Relaxed structures from a DFT study of Ag on Co's site at the basal ⟨a⟩ edge dislocation in Co (P63/mmc)

They can include metastable forms and reference structures, such as a clean host or a free molecule. Learned potentials proposed many of the starting structures, and made any amorphous part.

The host alone in the perfect supercell (Co256, net moment 423.2 μB), relaxed in RPBE:
256
Lattice="20.1267 0 0 10.0633 16.312 0 0 0 8.7151" pbc="T T T"
Co 1.258 2.039 0.726
Co 3.774 2.039 0.726
Co 6.29 2.039 0.726
Co 8.805 2.039 0.726
Co 11.321 2.039 0.726
Co 13.837 2.039 0.726
Co 16.353 2.039 0.726
Co 18.869 2.039 0.726
Co 3.774 6.117 0.726
Co 6.29 6.117 0.726
Co 8.805 6.117 0.726
Co 11.321 6.117 0.726
Co 13.837 6.117 0.726
Co 16.353 6.117 0.726
Co 18.869 6.117 0.726
Co 21.385 6.117 0.726
Co 6.29 10.195 0.726
Co 8.805 10.195 0.726
Co 11.321 10.195 0.726
Co 13.837 10.195 0.726
Co 16.353 10.195 0.726
Co 18.869 10.195 0.726
Co 21.385 10.195 0.726
Co 23.9 10.195 0.726
Co 8.805 14.273 0.726
Co 11.321 14.273 0.726
Co 13.837 14.273 0.726
Co 16.353 14.273 0.726
Co 18.869 14.273 0.726
Co 21.385 14.273 0.726
Co 23.9 14.273 0.726
Co 26.416 14.273 0.726
Co 0 0 1.453
Co 2.516 0 1.453
Co 5.032 0 1.453
Co 7.548 0 1.453
Co 10.063 0 1.453
Co 12.579 0 1.453
Co 15.095 0 1.453
Co 17.611 0 1.453
Co 2.516 4.078 1.453
Co 5.032 4.078 1.453
Co 7.548 4.078 1.453
Co 10.063 4.078 1.453
Co 12.579 4.078 1.453
Co 15.095 4.078 1.453
Co 17.611 4.078 1.453
Co 20.127 4.078 1.453
Co 5.032 8.156 1.453
Co 7.548 8.156 1.453
Co 10.063 8.156 1.453
Co 12.579 8.156 1.453
Co 15.095 8.156 1.453
Co 17.611 8.156 1.453
Co 20.127 8.156 1.453
Co 22.642 8.156 1.453
Co 7.548 12.234 1.453
Co 10.063 12.234 1.453
Co 12.579 12.234 1.453
Co 15.095 12.234 1.453
Co 17.611 12.234 1.453
Co 20.127 12.234 1.453
Co 22.642 12.234 1.453
Co 25.158 12.234 1.453
Co 2.516 2.039 2.905
Co 5.032 2.039 2.905
Co 7.548 2.039 2.905
Co 10.063 2.039 2.905
Co 12.579 2.039 2.905
Co 15.095 2.039 2.905
Co 17.611 2.039 2.905
Co 20.127 2.039 2.905
Co 5.032 6.117 2.905
Co 7.548 6.117 2.905
Co 10.063 6.117 2.905
Co 12.579 6.117 2.905
Co 15.095 6.117 2.905
Co 17.611 6.117 2.905
Co 20.127 6.117 2.905
Co 22.642 6.117 2.905
Co 7.548 10.195 2.905
Co 10.063 10.195 2.905
Co 12.579 10.195 2.905
Co 15.095 10.195 2.905
Co 17.611 10.195 2.905
Co 20.127 10.195 2.905
Co 22.642 10.195 2.905
Co 25.158 10.195 2.905
Co 10.063 14.273 2.905
Co 12.579 14.273 2.905
Co 15.095 14.273 2.905
Co 17.611 14.273 2.905
Co 20.127 14.273 2.905
Co 22.643 14.273 2.905
Co 25.158 14.273 2.905
Co 27.674 14.273 2.905
Co 1.258 0 3.631
Co 3.774 0 3.631
Co 6.29 0 3.631
Co 8.805 0 3.631
Co 11.321 0 3.631
Co 13.837 0 3.631
Co 16.353 0 3.631
Co 18.869 0 3.631
Co 3.774 4.078 3.631
Co 6.29 4.078 3.631
Co 8.805 4.078 3.631
Co 11.321 4.078 3.631
Co 13.837 4.078 3.631
Co 16.353 4.078 3.631
Co 18.869 4.078 3.631
Co 21.385 4.078 3.631
Co 6.29 8.156 3.631
Co 8.805 8.156 3.631
Co 11.321 8.156 3.631
Co 13.837 8.156 3.631
Co 16.353 8.156 3.631
Co 18.869 8.156 3.631
Co 21.385 8.156 3.631
Co 23.9 8.156 3.631
Co 8.805 12.234 3.631
Co 11.321 12.234 3.631
Co 13.837 12.234 3.631
Co 16.353 12.234 3.631
Co 18.869 12.234 3.631
Co 21.385 12.234 3.631
Co 23.9 12.234 3.631
Co 26.416 12.234 3.631
Co 1.258 2.039 5.084
Co 3.774 2.039 5.084
Co 6.29 2.039 5.084
Co 8.805 2.039 5.084
Co 11.321 2.039 5.084
Co 13.837 2.039 5.084
Co 16.353 2.039 5.084
Co 18.869 2.039 5.084
Co 3.774 6.117 5.084
Co 6.29 6.117 5.084
Co 8.805 6.117 5.084
Co 11.321 6.117 5.084
Co 13.837 6.117 5.084
Co 16.353 6.117 5.084
Co 18.869 6.117 5.084
Co 21.385 6.117 5.084
Co 6.29 10.195 5.084
Co 8.805 10.195 5.084
Co 11.321 10.195 5.084
Co 13.837 10.195 5.084
Co 16.353 10.195 5.084
Co 18.869 10.195 5.084
Co 21.385 10.195 5.084
Co 23.9 10.195 5.084
Co 8.805 14.273 5.084
Co 11.321 14.273 5.084
Co 13.837 14.273 5.084
Co 16.353 14.273 5.084
Co 18.869 14.273 5.084
Co 21.385 14.273 5.084
Co 23.9 14.273 5.084
Co 26.416 14.273 5.084
Co 0 0 5.81
Co 2.516 0 5.81
Co 5.032 0 5.81
Co 7.548 0 5.81
Co 10.063 0 5.81
Co 12.579 0 5.81
Co 15.095 0 5.81
Co 17.611 0 5.81
Co 2.516 4.078 5.81
Co 5.032 4.078 5.81
Co 7.548 4.078 5.81
Co 10.063 4.078 5.81
Co 12.579 4.078 5.81
Co 15.095 4.078 5.81
Co 17.611 4.078 5.81
Co 20.127 4.078 5.81
Co 5.032 8.156 5.81
Co 7.548 8.156 5.81
Co 10.063 8.156 5.81
Co 12.579 8.156 5.81
Co 15.095 8.156 5.81
Co 17.611 8.156 5.81
Co 20.127 8.156 5.81
Co 22.642 8.156 5.81
Co 7.548 12.234 5.81
Co 10.063 12.234 5.81
Co 12.579 12.234 5.81
Co 15.095 12.234 5.81
Co 17.611 12.234 5.81
Co 20.127 12.234 5.81
Co 22.642 12.234 5.81
Co 25.158 12.234 5.81
Co 2.516 2.039 7.263
Co 5.032 2.039 7.263
Co 7.548 2.039 7.263
Co 10.063 2.039 7.263
Co 12.579 2.039 7.263
Co 15.095 2.039 7.263
Co 17.611 2.039 7.263
Co 20.127 2.039 7.263
Co 5.032 6.117 7.263
Co 7.548 6.117 7.263
Co 10.063 6.117 7.263
Co 12.579 6.117 7.263
Co 15.095 6.117 7.263
Co 17.611 6.117 7.263
Co 20.127 6.117 7.263
Co 22.642 6.117 7.263
Co 7.548 10.195 7.263
Co 10.063 10.195 7.263
Co 12.579 10.195 7.263
Co 15.095 10.195 7.263
Co 17.611 10.195 7.263
Co 20.127 10.195 7.263
Co 22.642 10.195 7.263
Co 25.158 10.195 7.263
Co 10.063 14.273 7.263
Co 12.579 14.273 7.263
Co 15.095 14.273 7.263
Co 17.611 14.273 7.263
Co 20.127 14.273 7.263
Co 22.643 14.273 7.263
Co 25.158 14.273 7.263
Co 27.674 14.273 7.263
Co 1.258 0 7.989
Co 3.774 0 7.989
Co 6.29 0 7.989
Co 8.805 0 7.989
Co 11.321 0 7.989
Co 13.837 0 7.989
Co 16.353 0 7.989
Co 18.869 0 7.989
Co 3.774 4.078 7.989
Co 6.29 4.078 7.989
Co 8.805 4.078 7.989
Co 11.321 4.078 7.989
Co 13.837 4.078 7.989
Co 16.353 4.078 7.989
Co 18.869 4.078 7.989
Co 21.385 4.078 7.989
Co 6.29 8.156 7.989
Co 8.805 8.156 7.989
Co 11.321 8.156 7.989
Co 13.837 8.156 7.989
Co 16.353 8.156 7.989
Co 18.869 8.156 7.989
Co 21.385 8.156 7.989
Co 23.9 8.156 7.989
Co 8.805 12.234 7.989
Co 11.321 12.234 7.989
Co 13.837 12.234 7.989
Co 16.353 12.234 7.989
Co 18.869 12.234 7.989
Co 21.385 12.234 7.989
Co 23.9 12.234 7.989
Co 26.416 12.234 7.989

The defect in the perfect supercell (AgCo255, net moment 421.4 μB), relaxed in RPBE with the first 22 atoms held:
256
Lattice="20.1267 0 0 10.0633 16.312 0 0 0 8.7151" pbc="T T T"
Co 8.805 6.117 0.726
Co 11.321 6.117 0.726
Co 18.869 10.195 0.726
Co 21.385 10.195 0.726
Co 10.063 0 1.453
Co 10.063 4.078 1.453
Co 20.127 12.234 1.453
Co 10.063 2.039 2.905
Co 10.063 6.117 2.905
Co 20.127 10.195 2.905
Co 20.126 14.273 2.905
Co 8.805 6.117 5.084
Co 11.321 6.117 5.084
Co 18.869 10.195 5.084
Co 21.385 10.195 5.084
Co 10.063 0 5.81
Co 10.063 4.078 5.81
Co 20.127 12.234 5.81
Co 10.063 2.039 7.263
Co 10.063 6.117 7.263
Co 20.127 10.195 7.263
Co 20.126 14.273 7.263
Co 3.794 2.049 0.727
Co 6.3 2.041 0.726
Co 8.809 2.04 0.726
Co 11.319 2.04 0.726
Co 13.828 2.041 0.726
Co 16.334 2.047 0.727
Co 1.301 2.11 0.711
Co 18.828 2.109 0.712
Co 3.777 6.123 0.727
Co 6.291 6.118 0.727
Co 13.836 6.118 0.727
Co 16.35 6.123 0.727
Co 18.866 6.125 0.728
Co 21.388 6.125 0.728
Co 6.287 10.19 0.727
Co 8.803 10.187 0.728
Co 11.325 10.187 0.728
Co 13.841 10.19 0.727
Co 16.355 10.194 0.727
Co 23.9 10.195 0.727
Co 8.764 14.206 0.711
Co 11.363 14.204 0.71
Co 13.858 14.264 0.727
Co 16.363 14.271 0.726
Co 18.872 14.272 0.726
Co 21.383 14.272 0.726
Co 23.892 14.271 0.726
Co 26.398 14.264 0.727
Co 2.595 -0.002 1.441
Co 17.532 0 1.44
Ag 0.001 0.001 1.455
Co 5.056 0 1.452
Co 7.558 0 1.453
Co 12.567 0 1.453
Co 15.069 0 1.453
Co 2.524 4.088 1.457
Co 5.037 4.082 1.453
Co 7.549 4.079 1.452
Co 12.575 4.079 1.452
Co 15.087 4.082 1.453
Co 17.6 4.088 1.457
Co 20.126 4.104 1.454
Co 5.03 8.156 1.454
Co 7.545 8.153 1.453
Co 10.062 8.154 1.452
Co 12.578 8.153 1.453
Co 15.094 8.156 1.453
Co 17.609 8.158 1.453
Co 20.125 8.157 1.452
Co 22.642 8.159 1.453
Co 10.062 12.207 1.454
Co 12.587 12.224 1.457
Co 15.1 12.229 1.453
Co 17.613 12.232 1.452
Co 22.639 12.233 1.452
Co 25.151 12.23 1.453
Co 27.664 12.224 1.457
Co 2.521 2.037 2.909
Co 5.038 2.041 2.905
Co 7.552 2.04 2.905
Co 12.576 2.04 2.905
Co 15.09 2.041 2.905
Co 17.607 2.036 2.91
Co 5.032 6.118 2.906
Co 7.548 6.116 2.906
Co 12.579 6.116 2.906
Co 15.095 6.118 2.906
Co 17.61 6.128 2.908
Co 20.127 6.125 2.911
Co 22.644 6.128 2.908
Co 7.547 10.185 2.908
Co 10.064 10.187 2.911
Co 12.581 10.184 2.908
Co 15.096 10.194 2.906
Co 17.612 10.196 2.906
Co 22.642 10.196 2.906
Co 25.158 10.194 2.906
Co 12.584 14.276 2.91
Co 15.101 14.271 2.905
Co 17.615 14.272 2.905
Co 22.639 14.272 2.905
Co 25.154 14.271 2.905
Co 27.671 14.276 2.91
Co 20.127 2.107 2.956
Co 10.064 14.206 2.957
Co 3.793 0 3.632
Co 6.298 0 3.631
Co 8.808 0 3.632
Co 11.317 0 3.632
Co 13.826 0 3.631
Co 16.332 0 3.633
Co 3.776 4.081 3.631
Co 6.291 4.078 3.631
Co 8.805 4.078 3.631
Co 11.319 4.078 3.631
Co 13.833 4.078 3.631
Co 16.348 4.081 3.631
Co 18.86 4.087 3.637
Co 21.391 4.087 3.637
Co 6.287 8.153 3.632
Co 8.803 8.153 3.631
Co 11.32 8.153 3.631
Co 13.836 8.153 3.632
Co 16.351 8.159 3.632
Co 18.866 8.159 3.631
Co 21.384 8.159 3.631
Co 23.9 8.159 3.632
Co 8.797 12.225 3.637
Co 11.327 12.225 3.637
Co 13.839 12.231 3.631
Co 16.354 12.233 3.631
Co 18.869 12.233 3.631
Co 21.383 12.233 3.631
Co 23.897 12.233 3.631
Co 26.412 12.231 3.631
Co 1.286 -0.001 3.703
Co 18.839 -0.001 3.701
Co 1.264 2.049 5.104
Co 3.781 2.042 5.082
Co 6.296 2.04 5.083
Co 8.808 2.04 5.084
Co 11.32 2.04 5.083
Co 13.833 2.04 5.083
Co 16.347 2.042 5.083
Co 18.864 2.049 5.104
Co 3.776 6.12 5.085
Co 6.291 6.117 5.085
Co 13.836 6.117 5.085
Co 16.352 6.12 5.085
Co 18.869 6.123 5.09
Co 21.385 6.124 5.09
Co 6.288 10.192 5.085
Co 8.806 10.189 5.089
Co 11.322 10.189 5.09
Co 13.839 10.192 5.085
Co 16.354 10.196 5.085
Co 23.9 10.196 5.084
Co 8.801 14.264 5.105
Co 11.328 14.264 5.104
Co 13.845 14.27 5.083
Co 16.359 14.272 5.083
Co 18.872 14.272 5.084
Co 21.383 14.272 5.083
Co 23.896 14.272 5.083
Co 26.41 14.27 5.082
Co -0.001 0 5.822
Co 2.538 0 5.812
Co 5.043 0 5.808
Co 7.553 0 5.809
Co 12.572 0 5.809
Co 15.082 0 5.808
Co 17.587 0 5.812
Co 2.52 4.086 5.811
Co 5.034 4.08 5.809
Co 7.548 4.078 5.81
Co 12.576 4.078 5.809
Co 15.091 4.08 5.809
Co 17.604 4.086 5.811
Co 20.125 4.085 5.813
Co 5.03 8.156 5.81
Co 7.545 8.153 5.81
Co 10.062 8.152 5.809
Co 12.579 8.153 5.809
Co 15.093 8.156 5.81
Co 17.608 8.158 5.81
Co 20.125 8.159 5.809
Co 22.642 8.159 5.81
Co 7.541 12.226 5.811
Co 10.062 12.226 5.813
Co 12.583 12.226 5.811
Co 15.097 12.232 5.809
Co 17.612 12.233 5.809
Co 22.64 12.233 5.809
Co 25.154 12.232 5.809
Co 2.533 2.049 7.26
Co 5.042 2.043 7.262
Co 7.553 2.04 7.262
Co 12.575 2.04 7.262
Co 15.086 2.043 7.262
Co 17.595 2.049 7.261
Co 20.127 2.038 7.273
Co 5.034 6.118 7.263
Co 7.548 6.116 7.263
Co 12.579 6.116 7.263
Co 15.093 6.118 7.263
Co 17.608 6.124 7.264
Co 20.127 6.129 7.267
Co 22.646 6.124 7.264
Co 7.545 10.188 7.264
Co 10.064 10.184 7.267
Co 12.583 10.188 7.264
Co 15.098 10.194 7.263
Co 17.612 10.196 7.263
Co 22.642 10.196 7.263
Co 25.157 10.194 7.263
Co 10.064 14.274 7.273
Co 12.596 14.263 7.261
Co 15.105 14.269 7.262
Co 17.616 14.272 7.262
Co 22.638 14.272 7.262
Co 25.149 14.27 7.262
Co 27.659 14.263 7.261
Co 1.314 0 7.939
Co 18.811 -0.001 7.941
Co 3.802 0 7.985
Co 6.301 0 7.988
Co 8.808 0 7.989
Co 11.316 0 7.988
Co 13.823 0 7.988
Co 16.323 0 7.985
Co 3.777 4.085 7.989
Co 6.292 4.08 7.989
Co 8.805 4.079 7.989
Co 11.319 4.079 7.988
Co 13.832 4.08 7.988
Co 16.347 4.085 7.989
Co 18.865 4.089 7.983
Co 21.386 4.088 7.983
Co 6.288 8.155 7.989
Co 8.803 8.153 7.988
Co 11.32 8.153 7.988
Co 13.836 8.155 7.989
Co 16.351 8.157 7.989
Co 18.867 8.159 7.988
Co 21.384 8.159 7.988
Co 23.899 8.157 7.989
Co 8.802 12.223 7.983
Co 11.323 12.223 7.983
Co 13.841 12.226 7.989
Co 16.355 12.232 7.989
Co 18.869 12.233 7.989
Co 21.382 12.233 7.988
Co 23.896 12.232 7.988
Co 26.41 12.227 7.989
